Relaxed structures: Fm-3m LiF(100) on Fm-3m NaCl(100)

10 cells of LiF(100) on 5 of NaCl(100), with [021] along [01-3]; the film is strained by −1.0% and −1.0% in the plane and +0.9% along its normal. The learned potential PET-MAD placed the film on the substrate, for up to three pairs of terminations. DFT then relaxed up to 6 Å on each side of the interface, with the rest of the substrate held and the rest of the film rigid, and the same atoms of each slab alone.

The interface (35 Cl, 90 F, 90 Li and 35 Na atoms), relaxed in r2SCAN+rVV10:
250
Lattice="3.9255 7.8509 0 -7.8509 3.9255 0 0 0 50.4" pbc="T T F"
Cl -1.96 1.96 7.421
Cl -5.885 5.886 7.421
Cl -1.96 5.886 7.421
Cl 1.966 5.886 7.421
Cl -1.96 9.811 7.421
Na -7.848 3.925 7.527
Na -3.922 3.925 7.527
Na 0.003 3.924 7.527
Na -3.922 7.85 7.527
Na 0.003 7.85 7.527
Na -1.952 1.968 10.234
Na -5.877 5.893 10.234
Na -1.952 5.893 10.234
Na 1.974 5.893 10.234
Na -1.952 9.819 10.234
Cl -7.848 3.925 10.266
Cl -3.923 3.925 10.266
Cl 0.002 3.925 10.266
Cl -3.923 7.85 10.266
Cl 0.003 7.85 10.266
Na 0 0 13.033
Cl -1.963 1.963 13.033
Na -3.926 3.925 13.033
Na 0 3.925 13.033
Cl -5.888 5.888 13.033
Cl -1.963 5.888 13.033
Cl 1.963 5.888 13.033
Na -3.925 7.851 13.033
Na 0 7.851 13.033
Cl -1.963 9.814 13.033
Cl 0 0 15.809
Na -1.963 1.963 15.809
Cl -3.926 3.925 15.809
Cl 0 3.925 15.809
Na -5.888 5.888 15.809
Na -1.963 5.888 15.809
Na 1.963 5.888 15.809
Cl -3.925 7.851 15.809
Cl 0 7.851 15.809
Na -1.963 9.814 15.809
Na 0 0 18.584
Cl -1.963 1.963 18.584
Na -3.926 3.925 18.584
Na 0 3.925 18.584
Cl -5.888 5.888 18.584
Cl -1.963 5.888 18.584
Cl 1.963 5.888 18.584
Na -3.925 7.851 18.584
Na 0 7.851 18.584
Cl -1.963 9.814 18.584
Cl 0 3.932 21.341
Na -1.962 9.818 21.332
Na -1.966 1.949 21.364
Cl -7.838 3.939 21.37
Cl -3.916 3.921 21.367
Na -5.87 5.889 21.365
Na -1.98 5.9 21.364
Na 1.971 5.91 21.364
Cl -0.007 7.848 21.367
Cl -3.932 7.867 21.371
Na 0.004 3.937 24.034
Cl -1.957 1.938 24.149
Cl -5.847 5.903 24.149
Cl -1.996 5.899 24.149
Cl 1.965 5.937 24.147
Cl -1.954 9.825 24.084
Na -7.796 3.923 24.178
Na -3.933 3.89 24.164
Na -3.908 7.915 24.18
Na -0.043 7.873 24.168
Li -1.97 9.822 26.646
F -4.284 3.211 26.722
F -7.137 3.583 26.702
F -0.729 8.212 26.717
F -3.581 8.58 26.698
Li -3.086 1.616 26.872
Li -5.54 4.781 26.87
F -3.932 5.896 26.946
Li 3.072 6.252 26.865
Li -2.326 7.012 26.868
F 1.955 7.86 26.945
Li -0.437 1.232 27.023
Li -2.709 4.363 27.027
Li 0.422 6.636 27.024
Li -5.155 7.429 27.02
F 1.121 2.386 27.052
F -1.555 2.806 27.054
F 1.54 5.063 27.05
F -1.135 5.482 27.053
Li -0.008 3.934 27.18
F -1.972 9.823 28.796
F -3.174 1.591 28.903
Li -4.346 3.148 28.868
F -5.515 4.693 28.902
Li -3.933 5.897 28.919
F -2.352 7.103 28.901
Li 1.954 7.861 28.919
Li -0.794 8.273 28.872
Li -3.522 8.647 28.887
F -4.69 10.204 28.901
Li -3.147 11.373 28.885
F -0.405 1.164 28.967
Li 1.171 2.346 28.982
Li -1.597 2.757 28.984
F -2.776 4.334 28.969
Li 1.581 5.113 28.981
Li -1.186 5.525 28.983
F 0.39 6.705 28.967
F -5.087 7.463 28.966
F -0.006 3.935 29.053
Li -0.401 1.176 30.947
F -4.339 3.144 30.928
Li -2.77 4.328 30.946
Li -5.502 4.708 30.933
F -3.933 5.899 30.94
Li 3.142 6.292 30.933
Li 0.384 6.697 30.946
Li -2.364 7.087 30.934
Li -5.099 7.468 30.947
F 1.956 7.861 30.939
F -0.8 8.267 30.928
F -3.527 8.653 30.927
Li 0.764 9.43 30.933
Li -1.969 9.823 30.937
F -3.141 11.38 30.928
F -1.59 2.751 30.957
Li -0.009 3.936 30.971
F 1.576 5.121 30.956
F -1.192 5.519 30.957
F -6.673 6.277 30.957
F -0.401 1.188 32.947
F -3.148 1.581 32.947
Li 1.17 2.366 32.947
Li -1.578 2.759 32.947
Li -4.326 3.151 32.947
Li -7.074 3.544 32.947
F -0.008 3.936 32.947
F -2.756 4.329 32.947
F -5.504 4.721 32.947
Li 1.562 5.114 32.947
Li -1.186 5.506 32.947
Li -3.934 5.899 32.947
F 3.132 6.291 32.947
F 0.384 6.684 32.947
F -2.363 7.076 32.947
F -5.111 7.469 32.947
Li 1.955 7.862 32.947
Li -0.793 8.254 32.947
Li -3.541 8.647 32.947
F -1.971 9.824 32.947
Li -0.401 1.188 34.949
Li -3.148 1.581 34.949
F 1.17 2.366 34.949
F -1.578 2.759 34.949
F -4.326 3.151 34.949
F -7.074 3.544 34.949
Li -0.008 3.936 34.949
Li -2.756 4.329 34.949
Li -5.504 4.721 34.949
F 1.562 5.114 34.949
F -1.186 5.506 34.949
F -3.934 5.899 34.949
Li 3.132 6.291 34.949
Li 0.384 6.684 34.949
Li -2.363 7.076 34.949
Li -5.111 7.469 34.949
F 1.955 7.862 34.949
F -0.793 8.254 34.949
F -3.541 8.647 34.949
Li -1.971 9.824 34.949
F -0.401 1.188 36.95
F -3.148 1.581 36.95
Li 1.17 2.366 36.95
Li -1.578 2.759 36.95
Li -4.326 3.151 36.95
Li -7.074 3.544 36.95
F -0.008 3.936 36.95
F -2.756 4.329 36.95
F -5.504 4.721 36.95
Li 1.562 5.114 36.95
Li -1.186 5.506 36.95
Li -3.934 5.899 36.95
F 3.132 6.291 36.95
F 0.384 6.684 36.95
F -2.363 7.076 36.95
F -5.111 7.469 36.95
Li 1.955 7.862 36.95
Li -0.793 8.254 36.95
Li -3.541 8.647 36.95
F -1.971 9.824 36.95
Li -0.401 1.188 38.952
Li -3.148 1.581 38.952
F 1.17 2.366 38.952
F -1.578 2.759 38.952
F -4.326 3.151 38.952
F -7.074 3.544 38.952
Li -0.008 3.936 38.952
Li -2.756 4.329 38.952
Li -5.504 4.721 38.952
F 1.562 5.114 38.952
F -1.186 5.506 38.952
F -3.934 5.899 38.952
Li 3.132 6.291 38.952
Li 0.384 6.684 38.952
Li -2.363 7.076 38.952
Li -5.111 7.469 38.952
F 1.955 7.862 38.952
F -0.793 8.254 38.952
F -3.541 8.647 38.952
Li -1.971 9.824 38.952
F -0.398 1.188 40.956
F -3.146 1.581 40.956
Li 1.173 2.367 40.966
Li -1.575 2.76 40.966
Li -4.323 3.152 40.966
Li -7.07 3.545 40.966
F -0.005 3.936 40.956
F -2.753 4.328 40.956
F -5.501 4.721 40.956
Li 1.566 5.115 40.966
Li -1.182 5.507 40.966
Li -3.93 5.9 40.966
F 3.135 6.291 40.956
F 0.387 6.684 40.956
F -2.361 7.076 40.956
F -5.108 7.469 40.956
Li 1.958 7.863 40.966
Li -0.79 8.255 40.966
Li -3.537 8.648 40.966
F -1.968 9.824 40.956
Li -0.399 1.187 42.913
Li -3.147 1.579 42.913
Li -0.006 3.935 42.913
Li -2.754 4.327 42.913
Li -5.502 4.72 42.913
Li 3.134 6.29 42.913
Li 0.386 6.682 42.913
Li -2.361 7.075 42.913
Li -5.109 7.468 42.913
Li -1.969 9.823 42.913
F 1.174 2.366 42.995
F -1.574 2.758 42.995
F -4.322 3.151 42.995
F -7.069 3.543 42.995
F 1.567 5.114 42.995
F -1.181 5.506 42.995
F -3.929 5.899 42.995
F 1.959 7.861 42.995
F -0.789 8.254 42.995
F -3.536 8.647 42.995

The strained slab of Fm-3m LiF(100) alone (90 F and 90 Li atoms), relaxed in r2SCAN+rVV10:
180
Lattice="3.9255 7.8509 0 -7.8509 3.9255 0 0 0 30.24" pbc="T T F"
Li -0.401 1.189 7.147
Li -3.148 1.582 7.147
F 1.171 2.368 7.088
F -1.577 2.76 7.087
F -4.325 3.153 7.088
F -7.073 3.545 7.087
Li -0.007 3.937 7.147
Li -2.756 4.329 7.147
Li -5.504 4.722 7.147
F 1.563 5.115 7.088
F -1.185 5.508 7.089
F -3.933 5.9 7.087
Li 3.133 6.292 7.147
Li 0.385 6.686 7.147
Li -2.364 7.077 7.147
Li -5.111 7.469 7.147
F 1.956 7.863 7.087
F -0.792 8.256 7.087
F -3.54 8.648 7.087
Li -1.97 9.825 7.147
F -0.4 1.19 9.113
F -3.148 1.583 9.113
Li 1.169 2.367 9.101
Li -1.579 2.76 9.102
Li -4.326 3.153 9.102
Li -7.074 3.545 9.102
F -0.007 3.938 9.113
F -2.756 4.33 9.113
F -5.503 4.723 9.113
Li 1.562 5.115 9.101
Li -1.185 5.509 9.098
Li -3.935 5.9 9.102
F 3.133 6.293 9.113
F 0.385 6.686 9.113
F -2.363 7.079 9.113
F -5.111 7.471 9.113
Li 1.955 7.863 9.102
Li -0.794 8.257 9.102
Li -3.542 8.648 9.101
F -1.97 9.826 9.113
Li -0.402 1.19 11.116
Li -3.15 1.583 11.116
F 1.169 2.368 11.116
F -1.579 2.761 11.116
F -4.326 3.153 11.116
F -7.074 3.546 11.116
Li -0.01 3.938 11.116
Li -2.757 4.331 11.116
Li -5.506 4.724 11.117
F 1.562 5.116 11.116
F -1.186 5.509 11.116
F -3.934 5.901 11.116
Li 3.13 6.294 11.117
Li 0.382 6.685 11.116
Li -2.365 7.078 11.116
Li -5.113 7.471 11.116
F 1.954 7.864 11.116
F -0.794 8.256 11.116
F -3.541 8.649 11.116
Li -1.973 9.826 11.116
F -0.402 1.191 13.12
F -3.15 1.583 13.12
Li 1.168 2.368 13.12
Li -1.58 2.761 13.12
Li -4.327 3.154 13.12
Li -7.075 3.546 13.12
F -0.009 3.939 13.12
F -2.757 4.331 13.12
F -5.505 4.724 13.12
Li 1.561 5.116 13.12
Li -1.187 5.509 13.12
Li -3.935 5.901 13.12
F 3.131 6.294 13.12
F 0.383 6.686 13.12
F -2.365 7.079 13.12
F -5.113 7.471 13.12
Li 1.953 7.864 13.12
Li -0.795 8.257 13.12
Li -3.542 8.649 13.12
F -1.972 9.827 13.12
Li -0.402 1.191 15.122
Li -3.15 1.583 15.122
F 1.168 2.368 15.122
F -1.58 2.761 15.122
F -4.327 3.154 15.122
F -7.075 3.546 15.122
Li -0.009 3.939 15.122
Li -2.757 4.331 15.122
Li -5.505 4.724 15.122
F 1.561 5.116 15.122
F -1.187 5.509 15.122
F -3.935 5.901 15.122
Li 3.131 6.294 15.122
Li 0.383 6.686 15.122
Li -2.365 7.079 15.122
Li -5.113 7.471 15.122
F 1.953 7.864 15.122
F -0.795 8.257 15.122
F -3.542 8.649 15.122
Li -1.972 9.827 15.122
F -0.402 1.191 17.124
F -3.15 1.583 17.124
Li 1.168 2.368 17.124
Li -1.58 2.761 17.124
Li -4.327 3.154 17.124
Li -7.075 3.546 17.124
F -0.009 3.939 17.124
F -2.757 4.331 17.124
F -5.505 4.724 17.124
Li 1.561 5.116 17.124
Li -1.187 5.509 17.124
Li -3.935 5.901 17.124
F 3.131 6.294 17.124
F 0.383 6.686 17.124
F -2.365 7.079 17.124
F -5.113 7.471 17.124
Li 1.953 7.864 17.124
Li -0.795 8.257 17.124
Li -3.542 8.649 17.124
F -1.972 9.827 17.124
Li -0.402 1.191 19.125
Li -3.15 1.583 19.125
F 1.168 2.368 19.125
F -1.58 2.761 19.125
F -4.327 3.154 19.125
F -7.075 3.546 19.125
Li -0.009 3.939 19.125
Li -2.757 4.331 19.125
Li -5.505 4.724 19.125
F 1.561 5.116 19.125
F -1.187 5.509 19.125
F -3.935 5.901 19.125
Li 3.131 6.294 19.125
Li 0.383 6.686 19.125
Li -2.365 7.079 19.125
Li -5.113 7.471 19.125
F 1.953 7.864 19.125
F -0.795 8.257 19.125
F -3.542 8.649 19.125
Li -1.972 9.827 19.125
F -0.399 1.191 21.129
F -3.147 1.583 21.129
Li 1.172 2.369 21.139
Li -1.576 2.762 21.139
Li -4.324 3.155 21.139
Li -7.072 3.547 21.139
F -0.007 3.938 21.129
F -2.755 4.331 21.129
F -5.502 4.723 21.129
Li 1.564 5.117 21.139
Li -1.184 5.51 21.139
Li -3.931 5.902 21.139
F 3.134 6.294 21.129
F 0.386 6.686 21.129
F -2.362 7.079 21.129
F -5.11 7.471 21.129
Li 1.957 7.865 21.139
Li -0.791 8.258 21.139
Li -3.539 8.65 21.139
F -1.969 9.827 21.129
Li -0.4 1.189 23.086
Li -3.148 1.582 23.086
Li -0.008 3.937 23.086
Li -2.755 4.33 23.086
Li -5.503 4.722 23.086
Li 3.133 6.292 23.086
Li 0.385 6.685 23.086
Li -2.363 7.078 23.086
Li -5.111 7.47 23.086
Li -1.97 9.825 23.086
F 1.173 2.368 23.169
F -1.575 2.761 23.169
F -4.323 3.153 23.169
F -7.071 3.546 23.169
F 1.565 5.116 23.169
F -1.183 5.509 23.169
F -3.93 5.901 23.169
F 1.958 7.864 23.169
F -0.79 8.257 23.169
F -3.538 8.649 23.169
